Relaxed surfaces of GaFe3Si2 (P4/mmm)

Miller indices refer to the conventional cell with roughly a = 2.8 Å, c = 8.4 Å. A slab's termination, or an adsorbate's site, needn't be the most stable one. Unless it was free, the lattice is the bulk crystal's, which may come from another functional.

A (103) slab (18 Fe, 6 Ga and 12 Si atoms), relaxed in r2SCAN:
36
Lattice="2.7525 0 0 0 11.7823 0 0 0 24.142" pbc="T T F"
Ga 0 6.005 6.923
Si 0 2.023 7.148
Fe 1.376 3.928 7.107
Fe 1.376 0.071 7.229
Si 0 9.944 7.207
Fe 1.376 8.063 7.261
Si 0 0.12 9.117
Fe 1.376 2.019 9.074
Ga 0 4.089 9.088
Si 0 8.013 9.131
Fe 1.376 6.14 9.203
Fe 1.376 9.94 9.183
Fe 1.376 0.078 11.01
Ga 0 2.144 11.09
Si 0 6.088 11.088
Fe 1.376 8.023 11.1
Si 0 9.969 11.102
Fe 1.376 4.203 11.153
Si 0 4.158 13.04
Fe 1.376 6.104 13.042
Fe 1.376 9.924 12.989
Ga 0 0.201 13.052
Fe 1.376 2.266 13.132
Si 0 8.039 13.054
Fe 1.376 7.987 14.939
Si 0 2.224 15.025
Fe 1.376 4.187 14.959
Si 0 6.114 15.011
Fe 1.376 0.326 15.068
Ga 0 10.038 15.053
Fe 1.376 2.274 16.913
Si 0 4.183 16.935
Fe 1.376 6.064 16.881
Si 0 0.321 16.994
Fe 1.376 10.199 17.035
Ga 0 8.122 17.219

A (110) slab (18 Fe, 6 Ga and 12 Si atoms), relaxed in r2SCAN:
36
Lattice="3.8927 0 0 0 8.4045 0 0 0 23.8717" pbc="T T F"
Ga 1.946 0 6.848
Fe 0 1.526 7.073
Si 1.946 2.839 7.083
Si 1.946 5.566 7.083
Fe 0 6.878 7.073
Fe 0 4.202 7.155
Ga 0 0 8.955
Fe 1.946 1.52 9.036
Si 0 2.819 9.015
Si 0 5.586 9.015
Fe 1.946 6.884 9.036
Fe 1.946 4.202 9.07
Ga 1.946 0 10.96
Fe 0 1.522 10.955
Si 1.946 2.819 10.97
Fe 0 4.202 10.971
Si 1.946 5.585 10.97
Fe 0 6.882 10.955
Ga 0 0 12.911
Fe 1.946 1.522 12.916
Si 0 2.819 12.901
Fe 1.946 4.202 12.9
Si 0 5.585 12.901
Fe 1.946 6.882 12.916
Fe 0 1.52 14.836
Fe 0 4.202 14.801
Fe 0 6.884 14.836
Ga 1.946 0 14.917
Si 1.946 2.819 14.856
Si 1.946 5.586 14.856
Fe 1.946 4.202 16.717
Fe 1.946 1.526 16.799
Si 0 2.839 16.789
Si 0 5.566 16.789
Fe 1.946 6.878 16.799
Ga 0 0 17.024

A (112) slab (18 Fe, 6 Ga and 12 Si atoms), relaxed in r2SCAN:
36
Lattice="3.8927 0 0 0 9.2622 0 0 0 25.2144" pbc="T T F"
Fe 0 0.616 7.378
Si 1.946 1.918 7.602
Ga 0 7.546 8.025
Fe 0 3.023 8.341
Si 1.946 4.281 8.747
Fe 1.946 9.119 8.706
Fe 0 5.43 9.296
Si 0 0.989 9.524
Ga 1.946 6.829 9.783
Fe 1.946 2.182 10.044
Fe 0 8.177 10.547
Si 0 3.439 10.609
Si 1.946 0.085 11.095
Fe 1.946 4.623 11.105
Ga 0 5.992 11.689
Fe 0 1.354 11.769
Si 1.946 2.635 12.347
Fe 1.946 7.368 12.319
Fe 0 3.794 12.896
Si 0 8.528 12.867
Fe 1.946 0.546 13.446
Ga 1.946 5.17 13.526
Si 0 1.815 14.119
Fe 0 6.54 14.109
Si 1.946 7.724 14.605
Fe 1.946 2.986 14.668
Fe 0 8.981 15.17
Ga 0 4.333 15.432
Si 1.946 0.912 15.691
Fe 1.946 5.733 15.918
Fe 0 2.043 16.508
Si 0 6.882 16.467
Fe 1.946 8.14 16.873
Ga 1.946 3.617 17.189
Si 0 9.244 17.613
Fe 1.946 1.285 17.837

A (104) slab (42 Fe, 14 Ga and 28 Si atoms), relaxed in r2SCAN:
84
Lattice="2.7525 0 0 0 27.7026 0 0 0 25.831" pbc="T T F"
Ga 0 0.237 7.065
Fe 1.376 2.142 7.477
Fe 1.376 15.861 7.596
Si 0 3.978 7.682
Si 0 17.729 7.725
Fe 1.376 5.839 7.974
Fe 1.376 19.606 7.998
Si 0 7.775 8.158
Si 0 21.539 8.173
Fe 1.376 9.66 8.374
Fe 1.376 23.416 8.404
Ga 0 11.736 8.491
Ga 0 25.458 8.519
Fe 1.376 13.738 9.079
Fe 1.376 27.526 9.078
Si 0 1.74 9.323
Si 0 15.585 9.394
Fe 1.376 3.643 9.642
Fe 1.376 17.474 9.678
Si 0 5.598 9.848
Si 0 19.417 9.877
Fe 1.376 7.482 10.064
Fe 1.376 21.295 10.091
Ga 0 9.516 10.355
Ga 0 23.337 10.398
Fe 1.376 11.523 10.742
Fe 1.376 25.363 10.756
Si 0 13.372 10.943
Si 0 27.212 10.954
Fe 1.376 1.433 11.246
Fe 1.376 15.282 11.291
Si 0 3.384 11.531
Si 0 17.221 11.571
Fe 1.376 5.274 11.708
Fe 1.376 19.108 11.742
Ga 0 7.307 12.064
Ga 0 21.142 12.098
Fe 1.376 9.34 12.413
Fe 1.376 23.181 12.453
Si 0 11.218 12.606
Si 0 25.057 12.63
Fe 1.376 13.119 12.916
Fe 1.376 26.971 12.916
Si 0 1.182 13.201
Si 0 15.021 13.225
Fe 1.376 3.058 13.378
Fe 1.376 16.898 13.418
Ga 0 5.097 13.733
Ga 0 18.932 13.767
Fe 1.376 7.13 14.089
Fe 1.376 20.964 14.123
Si 0 9.018 14.26
Si 0 22.855 14.3
Fe 1.376 10.957 14.54
Fe 1.376 24.805 14.585
Si 0 12.867 14.888
Si 0 26.729 14.878
Fe 1.376 0.875 15.075
Fe 1.376 14.716 15.089
Ga 0 2.901 15.433
Ga 0 16.722 15.476
Fe 1.376 4.943 15.74
Fe 1.376 18.757 15.767
Si 0 6.822 15.954
Si 0 20.641 15.983
Fe 1.376 8.765 16.153
Fe 1.376 22.595 16.189
Si 0 10.653 16.437
Si 0 24.499 16.508
Fe 1.376 12.5 16.752
Fe 1.376 26.415 16.753
Ga 0 0.78 17.312
Ga 0 14.502 17.34
Fe 1.376 2.822 17.427
Fe 1.376 16.578 17.457
Si 0 4.7 17.658
Si 0 18.463 17.673
Fe 1.376 6.633 17.833
Fe 1.376 20.4 17.857
Si 0 8.509 18.106
Si 0 22.26 18.149
Fe 1.376 10.377 18.235
Fe 1.376 24.096 18.354
Ga 0 26.001 18.766

A (104) slab (21 Fe, 7 Ga and 14 Si atoms), relaxed in r2SCAN with the first 16 atoms held:
42
Lattice="2.7525 0 0 0 13.8513 0 0 0 25.4478" pbc="T T F"
Fe 1.376 11.499 10.793
Si 0 13.376 10.984
Fe 1.376 1.456 11.245
Si 0 3.387 11.507
Fe 1.376 5.264 11.697
Ga 0 7.288 12.08
Fe 1.376 9.311 12.464
Si 0 11.188 12.654
Fe 1.376 13.119 12.916
Si 0 1.199 13.177
Fe 1.376 3.076 13.367
Ga 0 5.1 13.751
Fe 1.376 7.124 14.134
Si 0 9 14.324
Fe 1.376 10.931 14.586
Si 0 12.862 14.847
Ga 0 0.216 7.077
Fe 1.376 2.123 7.47
Si 0 3.961 7.661
Fe 1.376 5.818 7.966
Si 0 7.737 8.163
Fe 1.376 9.6 8.416
Ga 0 11.626 8.551
Fe 1.376 13.675 9.104
Si 0 1.739 9.315
Fe 1.376 3.638 9.624
Si 0 5.584 9.842
Fe 1.376 7.46 10.074
Ga 0 9.489 10.408
Fe 1.376 0.877 15.046
Ga 0 2.887 15.435
Fe 1.376 4.924 15.759
Si 0 6.805 15.995
Fe 1.376 8.75 16.206
Si 0 10.66 16.498
Fe 1.376 12.525 16.723
Ga 0 0.681 17.297
Fe 1.376 2.758 17.423
Si 0 4.649 17.668
Fe 1.376 6.594 17.868
Si 0 8.477 18.152
Fe 1.376 10.346 18.284

A (001) slab (12 Fe, 4 Ga and 8 Si atoms), relaxed in r2SCAN:
24
Lattice="3.8927 0 0 0 3.8927 0 0 0 30.949" pbc="T T F"
Ga 0 0 7.218
Fe 1.946 0 8.631
Fe 0 1.946 8.631
Si 1.946 1.946 9.83
Si 0 0 9.926
Fe 1.946 0 11.278
Fe 0 1.946 11.278
Si 1.946 1.946 12.647
Si 0 0 12.657
Fe 1.946 0 13.944
Fe 0 1.946 13.944
Ga 0 0 15.475
Ga 1.946 1.946 15.474
Fe 1.946 0 17.005
Fe 0 1.946 17.005
Si 0 0 18.302
Si 1.946 1.946 18.292
Fe 1.946 0 19.671
Fe 0 1.946 19.671
Si 1.946 1.946 21.023
Si 0 0 21.119
Fe 1.946 0 22.318
Fe 0 1.946 22.318
Ga 1.946 1.946 23.731

A (113) slab (42 Fe, 14 Ga and 28 Si atoms), relaxed in r2SCAN:
84
Lattice="7.7853 0 0 1.9463 10.2338 0 0 0 25.329" pbc="T T F"
Fe 7.786 2.559 7.41
Fe 7.759 9.23 7.396
Fe 3.906 9.284 7.369
Ga 7.79 6.836 7.697
Ga 3.89 6.881 7.708
Si 7.774 0.23 7.828
Si 3.894 0.226 7.895
Si 2.094 3.447 7.859
Si 5.691 3.451 7.858
Fe 7.786 4.5 8.567
Fe 3.892 4.58 8.64
Fe 1.937 8.266 8.648
Fe 1.944 1.222 8.711
Fe 5.838 1.229 8.708
Fe 5.851 8.255 8.663
Ga 1.927 5.845 9.306
Ga 5.858 5.841 9.306
Si 3.891 2.357 9.433
Si 7.786 2.337 9.591
Si 3.896 9.214 9.58
Si 7.786 9.235 9.597
Fe 1.956 3.457 10.209
Fe 5.828 3.457 10.208
Fe 3.89 0.114 10.31
Fe 7.789 0.108 10.325
Fe 3.893 7.027 10.297
Fe 7.785 7.039 10.295
Ga 7.785 4.693 11.023
Si 1.949 8.089 11.031
Si 5.836 8.097 11.039
Si 1.952 1.266 11.073
Si 5.834 1.267 11.072
Ga 3.893 4.698 11.056
Fe 3.893 2.316 11.794
Fe 7.785 2.314 11.841
Fe 1.947 5.942 11.915
Fe 5.838 5.945 11.915
Fe 3.893 9.232 11.887
Fe 7.786 9.235 11.891
Si 3.893 6.998 12.649
Si 7.785 7.002 12.638
Si 3.893 0.143 12.68
Si 7.785 0.139 12.691
Ga 1.949 3.57 12.665
Ga 5.836 3.571 12.664
Fe 1.947 1.197 13.414
Fe 5.838 1.199 13.414
Fe 1.946 8.14 13.438
Fe 5.839 8.143 13.442
Fe 3.893 4.825 13.535
Fe 7.785 4.828 13.488
Ga 3.893 2.444 14.273
Ga 7.785 2.448 14.306
Si 1.952 5.874 14.257
Si 5.833 5.875 14.256
Si 3.896 9.278 14.29
Si 7.782 9.286 14.298
Fe 3.892 0.115 15.032
Fe 7.786 0.103 15.034
Fe 3.895 7.027 15.019
Fe 7.782 7.034 15.004
Fe 1.957 3.684 15.121
Fe 5.829 3.685 15.12
Si 7.785 4.804 15.739
Si 1.946 8.14 15.732
Si 5.836 8.162 15.749
Si 3.895 4.785 15.896
Ga 1.927 1.301 16.023
Ga 5.858 1.297 16.023
Fe 1.948 5.912 16.621
Fe 5.841 5.92 16.618
Fe 3.893 2.561 16.689
Fe 3.881 9.12 16.666
Fe 7.794 9.109 16.681
Fe 7.785 2.642 16.762
Si 3.892 6.915 17.434
Si 2.094 3.69 17.471
Si 5.691 3.694 17.47
Si 7.797 6.912 17.501
Ga 3.895 0.261 17.621
Ga 7.78 0.306 17.632
Fe 7.785 4.583 17.919
Fe 1.973 8.145 17.933
Fe 5.825 8.092 17.96

A (111) slab (36 Fe, 12 Ga and 24 Si atoms), relaxed in r2SCAN:
72
Lattice="3.8927 0 0 0 17.2539 0 0 0 25.5169" pbc="T T F"
Ga 0 0.007 7.034
Fe 1.946 1.539 7.454
Fe 0 10.348 7.527
Si 0 2.784 7.739
Si 1.946 11.503 7.706
Fe 1.946 4.077 8.116
Fe 0 12.768 8.148
Si 0 5.399 8.325
Si 1.946 14.082 8.293
Fe 1.946 6.668 8.6
Fe 0 15.307 8.641
Ga 0 8.206 8.726
Ga 1.946 16.793 8.835
Fe 1.946 9.67 9.221
Fe 0 1.026 9.345
Si 1.946 2.299 9.63
Si 0 10.958 9.671
Fe 0 3.64 9.98
Fe 1.946 12.296 9.978
Si 1.946 5.002 10.23
Si 0 13.633 10.294
Fe 0 6.28 10.502
Fe 1.946 14.91 10.533
Ga 1.946 7.762 10.768
Ga 0 16.369 10.858
Fe 1.946 0.597 11.219
Fe 0 9.226 11.179
Si 0 1.859 11.517
Si 1.946 10.484 11.451
Fe 1.946 3.215 11.824
Fe 0 11.844 11.836
Si 0 4.574 12.121
Si 1.946 13.203 12.149
Fe 1.946 5.84 12.396
Fe 0 14.455 12.461
Ga 0 7.311 12.735
Ga 1.946 15.935 12.782
Fe 0 0.153 13.121
Fe 1.946 8.791 13.056
Si 1.946 1.418 13.396
Si 0 10.043 13.368
Fe 0 2.777 13.693
Fe 1.946 11.402 13.681
Si 1.946 4.133 14
Si 0 12.762 14.066
Fe 0 5.395 14.298
Fe 1.946 14.02 14.338
Ga 1.946 6.877 14.658
Ga 0 15.484 14.748
Fe 0 8.336 14.984
Fe 1.946 16.966 15.015
Si 1.946 9.613 15.223
Si 0 0.991 15.287
Fe 1.946 2.352 15.537
Fe 0 10.95 15.539
Si 1.946 12.288 15.846
Si 0 3.693 15.887
Fe 1.946 4.966 16.172
Fe 0 13.576 16.296
Ga 0 6.454 16.682
Ga 1.946 15.04 16.791
Fe 1.946 7.939 16.876
Fe 0 16.578 16.917
Si 1.946 0.593 17.192
Si 0 9.164 17.224
Fe 0 1.915 17.401
Fe 1.946 10.478 17.369
Si 1.946 3.208 17.778
Si 0 11.743 17.811
Fe 1.946 12.898 17.99
Fe 0 4.453 18.063
Ga 1.946 5.985 18.483

A (111) slab (18 Fe, 6 Ga and 12 Si atoms), relaxed in r2SCAN with the first 14 atoms held:
36
Lattice="3.8927 0 0 1.9463 8.6269 0 0 0 25.1711" pbc="T T F"
Ga 3.893 7.31 10.517
Fe 3.893 0.176 10.862
Si 1.946 1.432 11.153
Fe 3.893 2.777 11.465
Si 1.946 4.121 11.776
Fe 3.893 5.377 12.067
Ga 1.946 6.87 12.413
Fe 3.893 8.364 12.758
Si 3.893 0.993 13.049
Fe 1.946 2.337 13.361
Si 3.893 3.682 13.672
Fe 1.946 4.938 13.963
Ga 3.893 6.431 14.309
Fe 1.946 7.925 14.655
Fe 3.893 1.225 7.171
Si 1.946 2.362 7.389
Fe 3.893 3.661 7.785
Si 1.946 4.983 7.995
Fe 3.893 6.261 8.295
Ga 1.946 7.766 8.437
Fe 1.946 0.573 8.929
Si 3.893 1.873 9.312
Fe 1.946 3.212 9.626
Si 3.893 4.577 9.897
Fe 1.946 5.837 10.182
Si 1.946 0.572 14.926
Fe 3.893 1.91 15.208
Si 1.946 3.247 15.557
Fe 3.893 4.53 15.841
Ga 1.946 6.018 16.344
Fe 3.893 7.506 16.543
Si 3.893 0.113 16.899
Fe 1.946 1.441 17.06
Si 3.893 2.745 17.445
Fe 1.946 3.997 17.72
Ga 3.893 5.549 18.149

A (102) slab (30 Fe, 10 Ga and 20 Si atoms), relaxed in r2SCAN with the first 22 atoms held:
60
Lattice="5.5051 0 0 0 10.047 0 0 0 25.6528" pbc="T T F"
Ga 0 5.522 10.919
Ga 2.753 5.522 10.919
Fe 1.376 3.486 11.231
Fe 4.129 3.486 11.231
Si 0 1.653 11.675
Si 2.753 1.653 11.675
Fe 1.376 9.792 12.07
Fe 4.129 9.792 12.07
Si 0 7.883 12.466
Si 2.753 7.883 12.466
Fe 1.376 6.05 12.91
Fe 4.129 6.05 12.91
Ga 0 4.014 13.222
Ga 2.753 4.014 13.222
Fe 1.376 1.978 13.533
Fe 4.129 1.978 13.533
Si 0 0.145 13.978
Si 2.753 0.145 13.978
Fe 1.376 8.284 14.373
Fe 4.129 8.284 14.373
Si 0 6.375 14.768
Si 2.753 6.375 14.768
Si 0 4.421 7.259
Fe 1.408 2.655 7.605
Fe 4.097 2.655 7.605
Si 2.753 0.785 7.914
Si 0 0.867 7.894
Fe 1.347 9.061 8.319
Fe 4.158 9.061 8.319
Ga 0 7.009 8.434
Ga 2.753 7.048 8.402
Fe 1.419 5.024 8.914
Fe 4.086 5.024 8.914
Si 0 3.119 9.407
Si 2.753 3.151 9.372
Fe 1.376 1.217 9.837
Fe 4.129 1.217 9.837
Si 0 9.376 10.174
Si 2.753 9.365 10.157
Fe 1.378 7.546 10.602
Fe 4.127 7.546 10.602
Fe 1.375 4.544 15.19
Fe 4.13 4.544 15.19
Ga 0 2.505 15.549
Ga 2.753 2.484 15.524
Fe 1.371 0.476 15.834
Fe 4.134 0.476 15.834
Si 0 8.651 16.22
Si 2.753 8.731 16.266
Fe 1.371 6.771 16.68
Fe 4.134 6.771 16.68
Si 0 4.847 17.08
Si 2.753 4.899 17.057
Fe 1.432 3.04 17.455
Fe 4.073 3.04 17.455
Fe 1.229 9.072 18.047
Fe 4.277 9.072 18.047
Ga 2.753 0.979 18.067
Ga 0 1.181 18.078
Si 2.753 7.432 18.393

A (213) slab (30 Fe, 10 Ga and 20 Si atoms), relaxed in r2SCAN:
60
Lattice="6.1548 0 0 -1.231 9.1801 0 0 0 24.3889" pbc="T T F"
Ga 2.436 1.892 7.004
Fe 4.219 3.592 7.174
Si -0.067 5.05 7.162
Si 3.616 7.981 7.176
Fe 0.519 0.215 7.28
Fe 1.78 6.547 7.3
Ga 0.029 2.487 8.046
Fe 1.9 4.141 8.145
Fe 4.364 0.855 8.234
Si 3.721 5.599 8.208
Si 1.261 8.597 8.232
Fe -0.591 7.095 8.278
Fe 5.535 4.588 9.348
Fe 1.846 1.326 9.409
Ga 3.692 2.948 9.386
Si 1.219 6.036 9.431
Fe 3.082 7.585 9.43
Si 4.925 9.074 9.448
Ga 1.232 3.46 10.447
Si 3.693 0.4 10.48
Fe 5.542 1.822 10.544
Fe 3.08 5.117 10.452
Si 4.93 6.54 10.489
Fe 0.621 8.06 10.523
Si 1.233 0.884 11.627
Ga 4.925 3.96 11.636
Fe 0.614 5.605 11.603
Si 2.462 7.04 11.642
Fe 4.309 8.553 11.649
Fe 3.073 2.31 11.684
Si 4.924 1.378 12.747
Fe 4.313 6.108 12.705
Fe 1.846 9.045 12.74
Fe 0.616 2.813 12.786
Ga 2.461 4.458 12.753
Si -0.002 7.534 12.762
Fe 1.844 6.596 13.845
Fe 0.61 0.358 13.865
Si 2.455 1.879 13.9
Fe 4.306 3.301 13.937
Ga -0.001 4.958 13.942
Si 3.693 8.019 13.909
Si 1.23 8.524 14.941
Fe 4.304 0.833 14.959
Si 0.012 2.382 14.958
Fe 1.85 3.83 15.041
Ga 3.694 5.471 15.003
Fe -0.615 7.092 14.98
Fe 1.822 1.323 16.111
Si 3.665 2.819 16.181
Fe 5.486 4.277 16.244
Fe 3.022 7.563 16.155
Si 4.894 9.001 16.157
Ga 1.202 5.931 16.343
Fe 5.606 1.871 17.089
Fe 0.712 8.203 17.109
Si 3.77 0.437 17.212
Si 1.298 3.368 17.227
Fe 3.167 4.826 17.215
Ga 4.949 6.526 17.385

A (113) slab (21 Fe, 7 Ga and 14 Si atoms), relaxed in r2SCAN with the first 15 atoms held:
42
Lattice="3.8927 0 0 1.9463 10.2338 0 0 0 25.2538" pbc="T T F"
Si 1.946 1.253 11.054
Ga 3.893 4.681 11.066
Si 1.946 8.11 11.078
Fe 3.893 2.312 11.79
Fe 1.946 5.94 11.941
Fe 3.893 9.243 11.865
Si 3.893 0.142 12.653
Ga 1.946 3.571 12.665
Si 3.893 6.999 12.676
Fe 1.946 1.202 13.388
Fe 3.893 4.829 13.539
Fe 1.946 8.132 13.464
Ga 3.893 2.46 14.263
Si 1.946 5.889 14.275
Si 3.893 9.266 14.251
Fe 3.893 2.4 7.285
Fe 3.893 9.21 7.361
Ga 3.893 6.841 7.72
Si 3.893 0.189 7.87
Si 1.946 3.466 7.857
Fe 3.893 4.556 8.603
Fe 1.946 1.215 8.728
Fe 1.946 8.242 8.654
Ga 1.946 5.838 9.348
Si 3.893 2.342 9.514
Si 3.893 9.228 9.566
Fe 1.946 3.459 10.213
Fe 3.893 0.096 10.303
Fe 3.893 7.037 10.32
Fe 3.893 0.118 14.999
Fe 3.893 7.025 15.028
Fe 1.946 3.706 15.11
Si 1.946 8.183 15.75
Si 3.893 4.768 15.918
Ga 1.946 1.289 15.988
Fe 1.946 5.927 16.617
Fe 3.893 9.125 16.643
Fe 3.893 2.571 16.688
Si 1.946 3.676 17.401
Si 3.893 6.902 17.491
Ga 3.893 0.247 17.613
Fe 1.946 8.071 17.948

A (105) slab (24 Fe, 8 Ga and 16 Si atoms), relaxed in r2SCAN with the first 18 atoms held:
48
Lattice="2.7525 0 0 0 16.126 0 0 0 26.4603" pbc="T T F"
Fe 1.376 1.016 11.374
Ga 0 9.079 11.374
Si 0 2.909 11.834
Fe 1.376 11.052 11.964
Fe 1.376 4.756 12.217
Si 0 12.899 12.348
Ga 0 6.729 12.808
Fe 1.376 14.792 12.808
Si 0 0.56 13.269
Fe 1.376 8.703 13.399
Fe 1.376 2.407 13.652
Si 0 10.55 13.782
Ga 0 4.38 14.243
Fe 1.376 12.443 14.243
Si 0 14.337 14.703
Fe 1.376 6.354 14.834
Fe 1.376 0.058 15.087
Si 0 8.2 15.217
Ga 0 0.246 7.057
Fe 1.376 2.074 7.686
Si 0 3.884 8.062
Fe 1.376 5.691 8.562
Ga 0 13.874 8.575
Si 0 7.573 8.951
Fe 1.376 15.786 9.064
Fe 1.376 9.391 9.401
Si 0 1.528 9.487
Ga 0 11.369 9.761
Fe 1.376 3.362 9.987
Si 0 5.27 10.407
Fe 1.376 13.385 10.507
Fe 1.376 7.104 10.829
Si 0 15.256 10.916
Fe 1.376 10.101 15.649
Ga 0 2.009 15.69
Fe 1.376 3.998 16.222
Si 0 12.007 16.178
Fe 1.376 13.835 16.527
Si 0 5.841 16.649
Fe 1.376 7.754 17.059
Ga 0 15.757 17.319
Si 0 9.617 17.533
Fe 1.376 1.676 17.654
Fe 1.376 11.404 17.909
Si 0 3.528 18.092
Fe 1.376 5.44 18.491
Si 0 7.28 18.971
Fe 1.376 9.122 19.291

A (321) slab (42 Fe, 14 Ga and 28 Si atoms), relaxed in r2SCAN:
84
Lattice="9.2622 0 0 -4.09 9.0424 0 0 0 24.5343" pbc="T T F"
Ga 6.711 5.55 7.199
Si 0.275 6.549 7.217
Fe 4.387 6.684 7.265
Fe 2.277 5.524 7.475
Fe -0.315 4.437 7.581
Si 4.276 4.351 7.648
Ga -0.83 2.041 7.862
Fe 6.265 3.223 7.854
Si 1.746 3.322 7.852
Fe 3.806 2.135 8.187
Si 5.882 0.984 8.335
Fe 1.398 1.094 8.331
Fe 3.814 8.75 8.517
Si -0.699 8.925 8.604
Ga -3.222 7.779 8.673
Fe 1.362 7.762 8.834
Fe -1.088 6.656 9.032
Si 3.381 6.548 9.214
Si 0.916 5.405 9.37
Fe 5.44 5.412 9.385
Ga -1.645 4.271 9.574
Fe 3 4.275 9.693
Si 5.075 3.13 9.873
Fe 0.554 3.181 9.882
Fe 7.066 1.935 10.129
Si 2.552 1.993 10.139
Ga -0.01 0.831 10.301
Fe 4.639 0.831 10.395
Si 2.627 8.739 10.602
Fe -1.903 8.771 10.599
Si 0.103 7.601 10.84
Fe 4.611 7.541 10.884
Ga -2.454 6.442 11.104
Fe 2.162 6.436 11.152
Fe -0.256 5.342 11.361
Si 4.266 5.272 11.387
Si 1.732 4.125 11.65
Fe 6.251 4.081 11.653
Ga -0.818 2.976 11.891
Fe 3.819 2.979 11.906
Si 5.889 1.826 12.146
Fe 1.378 1.876 12.145
Fe 7.885 0.638 12.389
Si 3.373 0.688 12.388
Ga -3.272 8.58 12.644
Fe 1.353 8.577 12.628
Si 3.441 7.431 12.884
Fe -1.079 7.475 12.881
Si 0.906 6.284 13.148
Fe 5.428 6.214 13.173
Ga -1.636 5.114 13.43
Fe 3.01 5.12 13.382
Fe 0.561 4.015 13.651
Si 5.069 3.955 13.694
Si 2.546 2.817 13.933
Fe 7.075 2.785 13.935
Fe 4.623 1.683 14.139
Ga 0.01 1.683 14.234
Si 6.711 0.52 14.395
Fe 2.196 0.579 14.406
Si 0.097 8.426 14.661
Fe 4.618 8.375 14.653
Fe 2.172 7.281 14.842
Ga -2.445 7.285 14.96
Fe -0.268 6.144 15.149
Si 4.256 6.151 15.164
Si 1.791 5.008 15.32
Fe 6.26 4.9 15.503
Fe 3.81 3.794 15.701
Si 5.872 2.631 15.93
Ga -0.868 3.777 15.861
Fe 1.358 2.806 16.017
Fe 7.864 1.42 16.204
Si 3.381 1.53 16.199
Fe 5.456 0.379 16.348
Ga 0.83 0.473 16.673
Si 3.426 8.234 16.683
Fe -1.093 8.333 16.68
Si 0.896 7.205 16.886
Fe 5.487 7.119 16.953
Fe 2.895 6.032 17.06
Fe 0.785 4.872 17.269
Si 4.897 5.007 17.317
Ga -1.538 6.006 17.335
